Relaxed structures from a DFT study of the reaction O-H* + SiMe3(OMe) → O-SiMe2(OMe)* + CH4 (first ligand exchange) on amorphous SiO2 with 4.1 OH per nm²

They can include metastable forms and reference structures, such as a clean host or a free molecule. Learned potentials proposed many of the starting structures, and made any amorphous part.

A slab (C4H24O61Si30), relaxed in r2SCAN+rVV10 with the first 34 atoms held:
119
Lattice="12.0481 0 0 -0.1842 12.0409 0 0 0 27.5" pbc="T T F"
H 6.495 8.504 6
H 1.397 2.37 6.221
H 5.891 4.253 6.189
H 11.44 11.547 6.235
O 0.269 11.591 6.618
O 0.771 2.226 6.933
O 8.161 3.645 7.092
H 10.633 4.226 7.212
Si 6.606 3.958 7.436
Si 6.571 8.685 7.449
Si 0.771 0.764 7.654
O 7.192 10.182 7.743
H 2.94 4.14 7.884
Si 9.444 3.98 8.027
O 5.941 2.668 8.148
O 7.549 7.546 8.092
O 5.076 8.57 8.086
O 2.237 0.405 8.21
O 6.488 5.182 8.481
O 9.145 0.083 8.704
O 11.695 0.874 8.784
O 9.067 5.368 8.81
O 3.884 10.753 8.875
O 9.703 2.679 8.951
Si 7.654 6.183 8.968
Si 7.948 10.878 9
Si 3.326 0.06 9.347
Si 10.2 1.178 9.301
Si 4.285 9.267 9.312
O 8.806 9.659 9.647
O 2.968 8.441 9.835
O 6.863 11.426 10.101
O 5.329 9.28 10.562
O 2.308 11.819 10.685
Si 3.009 4.296 9.329
O 3.008 5.891 9.466
O 4.472 1.163 9.661
Si 5.364 2.516 9.668
O 4.376 3.743 9.99
O 1.793 3.592 10.142
O 7.322 6.421 10.537
Si 2.847 7.022 10.576
O 6.529 2.628 10.805
O 10.349 1.094 10.903
Si 9.198 9.474 11.214
O 1.405 6.795 11.284
O 10.686 10 11.481
O 11.729 3.268 11.571
O 4.132 7.032 11.581
Si 1.297 3.317 11.661
O 9 7.962 11.718
Si 7.108 11.492 11.705
O 9.044 3.178 11.785
Si 10.449 2.353 11.926
Si 4.962 8.403 11.912
O 7.963 0.865 12.035
Si 7.606 2.437 12.007
Si 7.658 7.08 11.969
Si 2.013 0.291 12.137
O 8.182 10.363 12.103
O 1.964 1.925 12.208
O 0.332 11.805 12.366
O 6.406 7.991 12.497
O 1.7 4.581 12.626
O 5.869 11.325 12.73
Si 1.182 6.128 12.755
O 3.971 9.268 12.846
Si 11.435 10.58 12.79
O 7.95 6.041 13.166
O 0.259 9.329 13.32
O 2.769 11.64 13.267
O 10.711 1.806 13.417
O 11.722 6.159 13.358
O 7.114 2.764 13.514
O 1.975 7.187 13.715
O 10.366 11.209 13.857
Si 3.373 10.29 13.952
H 4.133 5.581 14.072
H 4.312 3.826 14.213
Si 1.178 8.475 14.352
Si 5.954 11.281 14.383
Si 10.276 0.661 14.475
H 8.005 10.38 14.49
H 2.218 2.684 14.742
Si 8.276 6.422 14.725
O 8.728 0.953 14.811
H 0.485 3.035 14.835
C 4.364 4.768 14.764
O 9.717 7.181 14.754
Si 7.363 1.862 14.869
Si 11.221 6.622 14.86
O 2.286 9.517 14.877
O 7.127 10.262 14.869
O 4.572 10.684 14.94
O 6.209 0.737 14.952
H 5.401 4.893 15.086
H 7.01 8.244 15.175
C 1.423 3.055 15.392
O 7.125 7.31 15.405
O 0.151 7.812 15.412
O 8.45 5.051 15.593
O 11.186 0.73 15.811
O 1.675 4.402 15.807
H 9.358 4.92 15.916
O 11.221 5.361 15.88
H 0.079 4.993 16.032
H 7.6 3.695 16.06
O 7.288 2.774 16.176
H 1.337 2.395 16.258
Si 3.259 4.788 16.263
H 3.076 7.259 16.269
H 10.919 1.332 16.507
H 3.915 2.514 17.023
C 3.165 6.477 17.025
C 3.833 3.503 17.481
H 4.081 6.679 17.585
H 2.323 6.569 17.714
H 4.829 3.758 17.851
H 3.163 3.427 18.341

A slab (C4H24O61Si30), relaxed in r2SCAN+rVV10 with the first 34 atoms held:
119
Lattice="12.0481 0 0 -0.1842 12.0409 0 0 0 27.5" pbc="T T F"
H 6.495 8.504 6
H 1.397 2.37 6.221
H 5.891 4.253 6.189
H 11.44 11.547 6.235
O 0.269 11.591 6.618
O 0.771 2.226 6.933
O 8.161 3.645 7.092
H 10.633 4.226 7.212
Si 6.606 3.958 7.436
Si 6.571 8.685 7.449
Si 0.771 0.764 7.654
O 7.192 10.182 7.743
H 2.94 4.14 7.884
Si 9.444 3.98 8.027
O 5.941 2.668 8.148
O 7.549 7.546 8.092
O 5.076 8.57 8.086
O 2.237 0.405 8.21
O 6.488 5.182 8.481
O 9.145 0.083 8.704
O 11.695 0.874 8.784
O 9.067 5.368 8.81
O 3.884 10.753 8.875
O 9.703 2.679 8.951
Si 7.654 6.183 8.968
Si 7.948 10.878 9
Si 3.326 0.06 9.347
Si 10.2 1.178 9.301
Si 4.285 9.267 9.312
O 8.806 9.659 9.647
O 2.968 8.441 9.835
O 6.863 11.426 10.101
O 5.329 9.28 10.562
O 2.308 11.819 10.685
Si 3.015 4.3 9.328
O 3.024 5.895 9.456
O 4.472 1.162 9.66
Si 5.364 2.514 9.668
O 4.379 3.742 9.99
O 1.796 3.612 10.148
O 7.321 6.421 10.536
Si 2.853 7.021 10.57
O 6.528 2.622 10.807
O 10.344 1.094 10.903
Si 9.196 9.472 11.215
O 1.407 6.787 11.268
O 10.682 10.002 11.486
O 11.724 3.272 11.551
O 4.132 7.03 11.581
Si 1.291 3.32 11.66
O 8.999 7.961 11.72
Si 7.106 11.489 11.705
O 9.039 3.179 11.782
Si 10.447 2.359 11.92
Si 4.961 8.402 11.912
O 7.959 0.862 12.044
Si 7.604 2.435 12.01
Si 7.656 7.079 11.969
Si 2.008 0.293 12.136
O 8.179 10.361 12.104
O 1.959 1.928 12.197
O 0.326 11.811 12.36
O 6.405 7.991 12.498
O 1.676 4.581 12.641
Si 1.166 6.134 12.739
O 5.864 11.317 12.727
O 3.968 9.264 12.847
Si 11.43 10.588 12.792
O 7.942 6.034 13.163
O 11.703 6.175 13.332
O 0.261 9.34 13.319
O 2.761 11.633 13.264
O 10.719 1.824 13.411
O 7.116 2.763 13.519
O 1.96 7.183 13.709
O 10.363 11.218 13.862
Si 3.369 10.286 13.951
H 3.769 5.111 14.093
Si 1.172 8.476 14.346
Si 5.955 11.271 14.379
Si 10.3 0.679 14.475
H 8.009 10.377 14.499
Si 8.265 6.404 14.725
O 8.752 0.973 14.824
H 1.438 2.786 14.802
H 5.05 4.133 14.805
Si 11.218 6.611 14.846
O 9.709 7.156 14.76
O 6.226 0.725 14.947
Si 7.374 1.856 14.872
O 2.287 9.506 14.88
O 7.126 10.25 14.865
O 4.569 10.683 14.938
H 2.931 1.871 15.01
C 4.237 4.828 15.036
H 7.013 8.233 15.172
O 7.119 7.299 15.405
O 0.136 7.812 15.399
C 2.213 2.516 15.522
H 4.697 5.722 15.468
O 8.437 5.032 15.59
O 11.235 0.733 15.791
H 9.34 4.903 15.925
O 11.252 5.341 15.855
H 7.566 3.688 16.073
O 7.255 2.765 16.179
Si 3.062 4.011 16.224
H 0.108 5.082 16.165
H 11.192 1.511 16.35
H 1.749 1.921 16.312
O 1.787 5.058 16.601
H 2.732 6.907 16.827
C 2.073 6.226 17.376
H 4.739 2.821 17.546
H 1.136 6.74 17.582
C 3.987 3.58 17.781
H 4.525 4.435 18.195
H 2.548 5.955 18.322
H 3.329 3.177 18.555

A slab (C4H24O61Si30), relaxed in r2SCAN+rVV10 with the first 34 atoms held:
119
Lattice="12.0481 0 0 -0.1842 12.0409 0 0 0 27.5" pbc="T T F"
H 6.495 8.504 6
H 1.397 2.37 6.221
H 5.891 4.253 6.189
H 11.44 11.547 6.235
O 0.269 11.591 6.618
O 0.771 2.226 6.933
O 8.161 3.645 7.092
H 10.633 4.226 7.212
Si 6.606 3.958 7.436
Si 6.571 8.685 7.449
Si 0.771 0.764 7.654
O 7.192 10.182 7.743
H 2.94 4.14 7.884
Si 9.444 3.98 8.027
O 5.941 2.668 8.148
O 7.549 7.546 8.092
O 5.076 8.57 8.086
O 2.237 0.405 8.21
O 6.488 5.182 8.481
O 9.145 0.083 8.704
O 11.695 0.874 8.784
O 9.067 5.368 8.81
O 3.884 10.753 8.875
O 9.703 2.679 8.951
Si 7.654 6.183 8.968
Si 7.948 10.878 9
Si 3.326 0.06 9.347
Si 10.2 1.178 9.301
Si 4.285 9.267 9.312
O 8.806 9.659 9.647
O 2.968 8.441 9.835
O 6.863 11.426 10.101
O 5.329 9.28 10.562
O 2.308 11.819 10.685
Si 3.016 4.289 9.327
O 2.999 5.884 9.465
O 4.469 1.166 9.66
Si 5.366 2.514 9.67
O 4.387 3.749 9.988
O 1.809 3.563 10.134
O 7.321 6.415 10.537
Si 2.846 7.021 10.571
O 6.524 2.616 10.813
O 10.35 1.095 10.901
Si 9.196 9.47 11.216
O 1.399 6.797 11.273
O 11.723 3.284 11.528
O 10.683 9.986 11.51
Si 1.29 3.303 11.647
O 4.131 7.029 11.574
O 9 7.956 11.712
Si 7.109 11.49 11.705
O 9.035 3.186 11.763
Si 10.446 2.372 11.903
Si 4.962 8.398 11.91
O 7.967 0.861 12.042
Si 7.608 2.433 12.011
Si 7.657 7.077 11.967
Si 2.005 0.273 12.143
O 8.176 10.357 12.101
O 1.93 1.909 12.222
O 0.336 11.764 12.386
O 6.405 7.988 12.492
O 1.7 4.571 12.606
Si 1.181 6.117 12.734
O 5.865 11.326 12.728
O 3.972 9.258 12.849
Si 11.415 10.564 12.83
O 7.952 6.048 13.172
O 2.766 11.624 13.272
O 10.722 1.847 13.394
O 11.73 6.111 13.359
O 0.205 9.302 13.399
O 7.136 2.76 13.524
O 1.972 7.169 13.704
O 10.345 11.227 13.875
Si 3.373 10.274 13.957
Si 1.174 8.438 14.378
Si 5.959 11.279 14.379
Si 10.328 0.707 14.473
H 2.678 3.199 14.517
H 8.03 10.432 14.537
Si 8.268 6.446 14.73
O 8.777 0.974 14.837
O 9.738 7.157 14.763
Si 7.398 1.859 14.88
Si 11.225 6.555 14.862
O 2.287 9.489 14.881
O 7.137 10.263 14.862
O 4.575 10.683 14.939
O 6.244 0.729 14.957
H 7.052 8.317 15.142
O 7.144 7.383 15.381
O 0.184 7.71 15.442
H 4.078 3.478 15.547
C 2.996 3.62 15.471
H 2.806 4.696 15.451
O 8.384 5.088 15.624
O 11.306 0.824 15.746
O 11.126 5.272 15.849
H 1.994 0.553 15.873
H 11.729 1.678 15.937
H 9.304 4.921 15.901
H 11.82 4.601 16.018
H 7.561 3.707 16.064
O 7.281 2.775 16.183
C 2.391 0.943 16.813
O 0.514 3.142 16.766
H 3.453 0.688 16.855
Si 2.18 2.786 16.904
H 1.887 0.416 17.625
H 10.693 3.072 17.625
C 11.735 3.006 17.937
H 11.892 2.035 18.412
C 2.789 3.471 18.522
H 3.87 3.328 18.583
H 11.95 3.804 18.649
H 2.596 4.544 18.604
H 2.344 2.978 19.388

A slab (C4H24O61Si30), relaxed in r2SCAN+rVV10 with the first 34 atoms held:
119
Lattice="12.0481 0 0 -0.1842 12.0409 0 0 0 27.5" pbc="T T F"
H 6.495 8.504 6
H 1.397 2.37 6.221
H 5.891 4.253 6.189
H 11.44 11.547 6.236
O 0.269 11.59 6.618
O 0.771 2.226 6.933
O 8.161 3.645 7.092
H 10.634 4.226 7.212
Si 6.606 3.958 7.436
Si 6.571 8.685 7.449
Si 0.771 0.764 7.654
O 7.192 10.182 7.744
H 2.94 4.14 7.884
Si 9.444 3.98 8.027
O 5.941 2.668 8.148
O 7.549 7.546 8.092
O 5.076 8.57 8.086
O 2.237 0.405 8.21
O 6.488 5.182 8.481
O 9.145 0.083 8.704
O 11.695 0.874 8.784
O 9.067 5.368 8.81
O 3.884 10.753 8.875
O 9.703 2.679 8.951
Si 7.654 6.183 8.968
Si 7.948 10.878 9
Si 3.326 0.06 9.346
Si 10.2 1.178 9.301
Si 4.285 9.267 9.312
O 8.806 9.659 9.647
O 2.968 8.441 9.835
O 6.863 11.426 10.101
O 5.329 9.28 10.562
O 2.308 11.819 10.685
Si 3.015 4.299 9.327
O 3.027 5.895 9.454
O 4.472 1.162 9.66
Si 5.364 2.514 9.669
O 4.378 3.742 9.991
O 1.795 3.612 10.147
O 7.321 6.421 10.536
Si 2.854 7.02 10.569
O 6.527 2.624 10.808
O 10.343 1.094 10.903
Si 9.196 9.472 11.215
O 1.408 6.784 11.266
O 11.724 3.272 11.549
O 10.681 10.002 11.489
O 4.133 7.029 11.58
Si 1.291 3.319 11.659
O 8.999 7.96 11.72
Si 7.106 11.489 11.705
O 9.038 3.179 11.779
Si 10.447 2.359 11.919
Si 4.961 8.401 11.912
O 7.956 0.862 12.045
Si 7.604 2.436 12.01
Si 7.656 7.079 11.968
Si 2.008 0.292 12.136
O 8.179 10.361 12.103
O 1.958 1.927 12.196
O 0.325 11.81 12.36
O 6.405 7.991 12.497
O 1.677 4.579 12.641
Si 1.166 6.132 12.736
O 5.864 11.315 12.726
O 3.968 9.262 12.847
Si 11.43 10.588 12.794
O 7.942 6.034 13.163
O 11.703 6.173 13.328
O 0.258 9.34 13.325
O 2.76 11.63 13.264
O 10.718 1.825 13.411
O 7.117 2.766 13.519
O 1.961 7.183 13.704
O 10.364 11.22 13.865
Si 3.368 10.284 13.951
H 3.755 5.1 14.116
Si 1.173 8.472 14.347
Si 5.953 11.272 14.378
Si 10.3 0.682 14.476
H 8.015 10.398 14.532
Si 8.265 6.407 14.724
O 8.751 0.973 14.826
H 1.505 2.751 14.785
Si 11.218 6.605 14.843
O 9.711 7.156 14.758
O 6.224 0.728 14.943
Si 7.373 1.858 14.871
H 5.058 4.17 14.852
O 2.288 9.502 14.881
O 7.124 10.253 14.87
O 4.568 10.683 14.937
H 3.001 1.857 15.05
C 4.224 4.845 15.067
H 7.016 8.241 15.164
O 7.122 7.308 15.402
O 0.138 7.804 15.4
C 2.256 2.493 15.534
H 4.654 5.757 15.489
O 8.433 5.036 15.592
O 11.234 0.74 15.793
O 11.247 5.332 15.846
H 9.338 4.903 15.921
H 7.561 3.689 16.075
O 7.252 2.766 16.18
H 0.1 5.063 16.157
H 1.77 1.895 16.308
Si 3.061 4.004 16.252
H 11.179 1.514 16.355
O 1.762 5.023 16.624
H 2.729 6.846 16.959
C 2.011 6.174 17.439
H 4.763 2.866 17.587
H 1.072 6.708 17.572
C 3.982 3.597 17.815
H 4.482 4.47 18.24
H 2.396 5.876 18.416
H 3.33 3.169 18.58

A slab (C3H20O61Si30), relaxed in r2SCAN+rVV10 with the first 34 atoms held:
114
Lattice="12.0481 0 0 -0.1842 12.0409 0 0 0 27.5" pbc="T T F"
H 6.495 8.504 6
H 1.397 2.37 6.221
H 5.891 4.253 6.189
H 11.44 11.547 6.235
O 0.269 11.591 6.618
O 0.771 2.226 6.933
O 8.161 3.645 7.092
H 10.633 4.226 7.212
Si 6.606 3.958 7.436
Si 6.571 8.685 7.449
Si 0.771 0.764 7.654
O 7.192 10.182 7.743
H 2.94 4.14 7.884
Si 9.444 3.98 8.027
O 5.941 2.668 8.148
O 7.549 7.546 8.092
O 5.076 8.57 8.086
O 2.237 0.405 8.21
O 6.488 5.182 8.481
O 9.145 0.083 8.704
O 11.695 0.874 8.784
O 9.067 5.368 8.81
O 3.884 10.753 8.875
O 9.703 2.679 8.951
Si 7.654 6.183 8.968
Si 7.948 10.878 9
Si 3.326 0.06 9.347
Si 10.2 1.178 9.301
Si 4.285 9.267 9.312
O 8.806 9.659 9.647
O 2.968 8.441 9.835
O 6.863 11.426 10.101
O 5.329 9.28 10.562
O 2.308 11.819 10.685
Si 3.018 4.294 9.329
O 3.005 5.889 9.465
O 4.469 1.166 9.661
Si 5.367 2.514 9.669
O 4.389 3.749 9.988
O 1.812 3.578 10.146
O 7.319 6.416 10.536
Si 2.845 7.022 10.575
O 6.531 2.616 10.808
O 10.354 1.096 10.901
Si 9.195 9.47 11.216
O 1.4 6.789 11.28
O 11.731 3.282 11.542
O 10.68 9.991 11.507
O 4.129 7.031 11.58
Si 1.298 3.309 11.659
O 8.999 7.956 11.709
Si 7.108 11.492 11.705
O 9.045 3.182 11.768
Si 10.455 2.367 11.909
Si 4.96 8.401 11.911
O 7.972 0.861 12.042
Si 7.614 2.434 12.006
Si 7.654 7.079 11.966
Si 2.006 0.275 12.141
O 8.175 10.357 12.103
O 1.941 1.911 12.22
O 0.333 11.774 12.378
O 6.406 7.996 12.488
O 1.704 4.571 12.631
Si 1.178 6.118 12.747
O 5.864 11.332 12.726
O 3.971 9.263 12.849
Si 11.42 10.569 12.822
O 7.941 6.052 13.172
O 2.761 11.626 13.274
O 10.732 1.835 13.399
O 11.725 6.112 13.371
O 0.219 9.311 13.383
O 7.136 2.765 13.515
O 1.968 7.173 13.713
O 10.357 11.231 13.877
Si 3.371 10.277 13.958
Si 1.17 8.445 14.379
Si 5.956 11.288 14.378
Si 10.321 0.705 14.478
H 8.023 10.425 14.511
Si 8.254 6.473 14.728
O 9.72 7.194 14.74
O 8.776 0.987 14.845
H 1.761 2.399 14.786
Si 7.394 1.873 14.875
Si 11.201 6.575 14.865
O 2.285 9.495 14.884
O 7.136 10.273 14.859
O 4.573 10.692 14.937
O 6.247 0.738 14.952
H 7.043 8.351 15.131
H 2.088 4.055 15.327
O 7.125 7.414 15.364
O 0.164 7.734 15.436
O 8.37 5.125 15.635
C 1.791 3.06 15.655
O 11.274 0.84 15.76
H 9.291 4.98 15.928
O 11.078 5.317 15.869
H 7.542 3.738 16.044
H 11.711 4.563 15.974
O 7.29 2.798 16.17
O 0.499 3.156 16.266
H 2.528 2.692 16.37
Si 11.804 1.834 16.957
H 1.768 0.447 17.312
H 9.599 2.902 17.263
C 0.981 0.866 17.943
C 10.381 2.509 17.914
H 0.483 0.029 18.436
H 9.919 1.721 18.514
H 10.7 3.305 18.59
H 1.453 1.478 18.714

A slab (C3H20O61Si30), relaxed in r2SCAN+rVV10 with the first 34 atoms held:
114
Lattice="12.0481 0 0 -0.1842 12.0409 0 0 0 27.5" pbc="T T F"
H 6.495 8.504 6
H 1.397 2.37 6.221
H 5.891 4.253 6.189
H 11.44 11.547 6.235
O 0.269 11.591 6.618
O 0.771 2.226 6.933
O 8.161 3.645 7.092
H 10.633 4.226 7.212
Si 6.606 3.958 7.436
Si 6.571 8.685 7.449
Si 0.771 0.764 7.654
O 7.192 10.182 7.743
H 2.94 4.14 7.884
Si 9.444 3.98 8.027
O 5.941 2.668 8.148
O 7.549 7.546 8.092
O 5.076 8.57 8.086
O 2.237 0.405 8.21
O 6.488 5.182 8.481
O 9.145 0.083 8.704
O 11.695 0.874 8.784
O 9.067 5.368 8.81
O 3.884 10.753 8.875
O 9.703 2.679 8.951
Si 7.654 6.183 8.968
Si 7.948 10.878 9
Si 3.326 0.06 9.347
Si 10.2 1.178 9.301
Si 4.285 9.267 9.312
O 8.806 9.659 9.647
O 2.968 8.441 9.835
O 6.863 11.426 10.101
O 5.329 9.28 10.562
O 2.308 11.819 10.685
Si 3.02 4.299 9.329
O 3.008 5.894 9.467
O 4.47 1.166 9.662
Si 5.368 2.515 9.67
O 4.389 3.75 9.987
O 1.812 3.592 10.15
O 7.318 6.416 10.536
Si 2.845 7.023 10.58
O 6.531 2.618 10.812
O 10.358 1.097 10.901
Si 9.197 9.47 11.214
O 1.406 6.781 11.295
O 11.734 3.286 11.544
O 10.685 9.989 11.499
O 4.131 7.034 11.583
Si 1.302 3.313 11.662
O 9.001 7.956 11.707
Si 7.112 11.494 11.704
O 9.049 3.183 11.768
Si 10.459 2.368 11.909
Si 4.962 8.404 11.912
O 7.976 0.862 12.039
Si 7.618 2.436 12.008
Si 7.655 7.083 11.963
Si 2.009 0.28 12.138
O 8.178 10.359 12.102
O 1.945 1.913 12.208
O 0.336 11.777 12.38
O 6.41 8.003 12.485
O 1.705 4.565 12.647
O 5.867 11.339 12.727
Si 1.185 6.114 12.766
Si 11.425 10.567 12.814
O 3.976 9.265 12.854
O 7.935 6.058 13.173
O 2.766 11.629 13.27
O 10.739 1.834 13.4
O 11.734 6.104 13.398
O 0.228 9.311 13.372
O 7.152 2.765 13.522
O 1.973 7.177 13.724
O 10.358 11.224 13.867
Si 3.376 10.282 13.958
Si 1.175 8.453 14.379
Si 5.961 11.298 14.379
Si 10.334 0.697 14.475
H 8.023 10.425 14.49
Si 8.242 6.501 14.723
O 9.714 7.217 14.721
O 8.789 0.974 14.845
H 1.489 2.833 14.785
Si 7.416 1.871 14.879
Si 11.194 6.6 14.874
O 2.285 9.508 14.886
O 7.141 10.28 14.854
O 4.576 10.704 14.938
O 6.259 0.745 14.959
H 7.048 8.395 15.115
H 2.301 1.322 15.197
O 7.12 7.456 15.348
O 0.16 7.757 15.439
C 1.781 2.186 15.615
O 8.341 5.164 15.647
O 11.278 0.824 15.763
H 9.263 5.021 15.94
O 11.022 5.38 15.913
H 7.56 3.742 16.043
H 2.501 2.734 16.227
O 7.339 2.796 16.178
H 11.566 4.611 16.182
Si 0.328 1.683 16.631
O 11.668 3.114 17.085
H 9.657 2.658 17.436
H 1.121 11.806 17.79
C 10.512 3.121 17.935
C 0.756 0.655 18.105
H 10.274 4.158 18.168
H 11.913 0.315 18.636
H 1.387 1.205 18.805
H 10.719 2.592 18.868

A slab (C3H20O61Si30), relaxed in r2SCAN+rVV10 with the first 34 atoms held:
114
Lattice="12.0481 0 0 -0.1842 12.0409 0 0 0 27.5" pbc="T T F"
H 6.495 8.504 6
H 1.397 2.37 6.221
H 5.891 4.253 6.189
H 11.44 11.547 6.236
O 0.269 11.59 6.618
O 0.771 2.226 6.933
O 8.161 3.645 7.092
H 10.634 4.226 7.212
Si 6.606 3.958 7.436
Si 6.571 8.685 7.449
Si 0.771 0.764 7.654
O 7.192 10.182 7.744
H 2.94 4.14 7.884
Si 9.444 3.98 8.027
O 5.941 2.668 8.148
O 7.549 7.546 8.092
O 5.076 8.57 8.086
O 2.237 0.405 8.21
O 6.488 5.182 8.481
O 9.145 0.083 8.704
O 11.695 0.874 8.784
O 9.067 5.368 8.81
O 3.884 10.753 8.875
O 9.703 2.679 8.951
Si 7.654 6.183 8.968
Si 7.948 10.878 9
Si 3.326 0.06 9.346
Si 10.2 1.178 9.301
Si 4.285 9.267 9.312
O 8.806 9.659 9.647
O 2.968 8.441 9.835
O 6.863 11.426 10.101
O 5.329 9.28 10.562
O 2.308 11.819 10.685
Si 3.018 4.294 9.328
O 3.006 5.889 9.465
O 4.469 1.165 9.661
Si 5.367 2.514 9.669
O 4.388 3.749 9.989
O 1.811 3.578 10.144
O 7.32 6.416 10.536
Si 2.846 7.021 10.574
O 6.532 2.617 10.807
O 10.354 1.095 10.902
Si 9.195 9.47 11.216
O 1.399 6.789 11.278
O 11.732 3.281 11.542
O 10.679 9.994 11.509
O 4.129 7.03 11.579
Si 1.299 3.309 11.658
O 8.999 7.956 11.71
Si 7.108 11.491 11.705
O 9.045 3.181 11.771
Si 10.456 2.366 11.911
Si 4.96 8.401 11.911
O 7.97 0.86 12.042
Si 7.614 2.434 12.007
Si 7.655 7.079 11.966
Si 2.007 0.275 12.141
O 8.175 10.358 12.103
O 1.943 1.911 12.217
O 0.334 11.775 12.38
O 6.406 7.996 12.488
O 1.705 4.571 12.628
Si 1.176 6.119 12.745
O 5.863 11.33 12.726
O 3.969 9.261 12.849
Si 11.419 10.57 12.824
O 7.939 6.051 13.172
O 2.762 11.626 13.274
O 10.736 1.834 13.401
O 11.724 6.111 13.368
O 0.217 9.31 13.382
O 7.134 2.766 13.515
O 1.967 7.173 13.71
O 10.358 11.234 13.882
Si 3.37 10.275 13.959
Si 1.169 8.444 14.378
Si 5.957 11.286 14.377
Si 10.321 0.707 14.483
H 8.025 10.426 14.511
Si 8.25 6.476 14.727
O 9.718 7.196 14.737
O 8.776 0.993 14.847
H 1.662 2.379 14.754
Si 7.39 1.874 14.875
Si 11.198 6.575 14.862
O 2.283 9.495 14.884
O 7.138 10.273 14.858
O 4.574 10.688 14.937
O 6.247 0.736 14.95
H 7.044 8.358 15.127
H 2.051 4.026 15.281
O 7.123 7.421 15.361
O 0.162 7.732 15.433
C 1.745 3.038 15.621
O 8.362 5.13 15.637
O 11.269 0.844 15.77
H 9.282 4.982 15.931
O 11.071 5.319 15.868
H 7.528 3.739 16.044
H 11.7 4.564 15.978
O 7.277 2.799 16.169
H 2.503 2.65 16.305
O 0.48 3.161 16.282
Si 11.782 1.841 16.972
H 1.692 0.386 17.34
H 9.567 2.892 17.253
C 10.35 2.517 17.915
C 0.958 0.888 17.974
H 9.89 1.737 18.525
H 0.45 0.12 18.56
H 10.657 3.328 18.578
H 1.495 1.536 18.669

A slab (C3H20O61Si30), relaxed in r2SCAN+rVV10 with the first 34 atoms held:
114
Lattice="12.0481 0 0 -0.1842 12.0409 0 0 0 27.5" pbc="T T F"
H 6.495 8.504 6
H 1.397 2.37 6.221
H 5.891 4.253 6.189
H 11.44 11.547 6.236
O 0.269 11.59 6.618
O 0.771 2.226 6.933
O 8.161 3.645 7.092
H 10.634 4.226 7.212
Si 6.606 3.958 7.436
Si 6.571 8.685 7.449
Si 0.771 0.764 7.654
O 7.192 10.182 7.744
H 2.94 4.14 7.884
Si 9.444 3.98 8.027
O 5.941 2.668 8.148
O 7.549 7.546 8.092
O 5.076 8.57 8.086
O 2.237 0.405 8.21
O 6.488 5.182 8.481
O 9.145 0.083 8.704
O 11.695 0.874 8.784
O 9.067 5.368 8.81
O 3.884 10.753 8.875
O 9.703 2.679 8.951
Si 7.654 6.183 8.968
Si 7.948 10.878 9
Si 3.326 0.06 9.346
Si 10.2 1.178 9.301
Si 4.285 9.267 9.312
O 8.806 9.659 9.647
O 2.968 8.441 9.835
O 6.863 11.426 10.101
O 5.329 9.28 10.562
O 2.308 11.819 10.685
Si 3.016 4.297 9.33
O 3.014 5.893 9.457
O 4.471 1.164 9.66
Si 5.363 2.516 9.667
O 4.387 3.75 9.988
O 1.812 3.587 10.154
O 7.313 6.425 10.531
Si 2.849 7.019 10.573
O 6.524 2.616 10.813
O 10.337 1.091 10.903
Si 9.199 9.468 11.215
O 1.408 6.781 11.277
O 11.732 3.271 11.536
O 10.682 9.995 11.507
O 4.136 7.028 11.574
Si 1.301 3.312 11.669
O 8.997 7.958 11.713
Si 7.106 11.483 11.702
O 9.039 3.18 11.756
Si 10.452 2.368 11.904
Si 4.961 8.399 11.912
Si 7.611 2.439 12.003
Si 7.653 7.078 11.963
Si 2.005 0.28 12.142
O 7.941 0.859 12.075
O 8.184 10.363 12.104
O 1.949 1.914 12.22
O 0.325 11.79 12.373
O 6.408 7.996 12.495
O 1.692 4.572 12.642
Si 1.171 6.122 12.75
O 5.854 11.287 12.706
Si 11.423 10.576 12.82
O 3.969 9.253 12.855
O 7.935 6.021 13.142
O 11.71 6.151 13.342
O 2.757 11.616 13.269
O 10.708 1.842 13.399
O 0.228 9.327 13.377
O 7.153 2.784 13.525
O 1.964 7.18 13.709
O 10.351 11.234 13.878
Si 3.357 10.266 13.959
Si 1.16 8.444 14.379
H 7.999 10.328 14.448
Si 5.951 11.24 14.351
Si 10.332 0.704 14.478
Si 8.266 6.377 14.711
O 9.699 7.15 14.734
Si 7.393 1.841 14.84
O 6.253 0.706 14.896
O 8.795 1.018 14.891
Si 11.2 6.567 14.86
O 2.279 9.489 14.891
O 7.129 10.239 14.854
O 4.565 10.684 14.938
H 7.003 8.198 15.176
O 7.114 7.264 15.399
O 0.142 7.746 15.425
O 8.525 5.023 15.553
H 7.861 4.335 15.734
O 11.317 0.786 15.757
O 11.258 5.289 15.846
H 4.133 2.245 15.88
H 10.373 4.919 15.994
O 7.217 2.792 16.128
H 11.472 1.645 16.154
C 4.039 2.103 16.96
H 4.134 1.036 17.181
H 3.054 2.443 17.276
H 6.492 0.127 17.664
Si 6.613 2.603 17.686
O 5.008 2.871 17.659
H 8.102 0.681 18.113
C 7.035 0.883 18.234
H 7.121 4.925 18.283
C 7.368 3.945 18.696
H 8.456 3.857 18.723
H 6.786 0.744 19.288
H 7.001 3.91 19.723
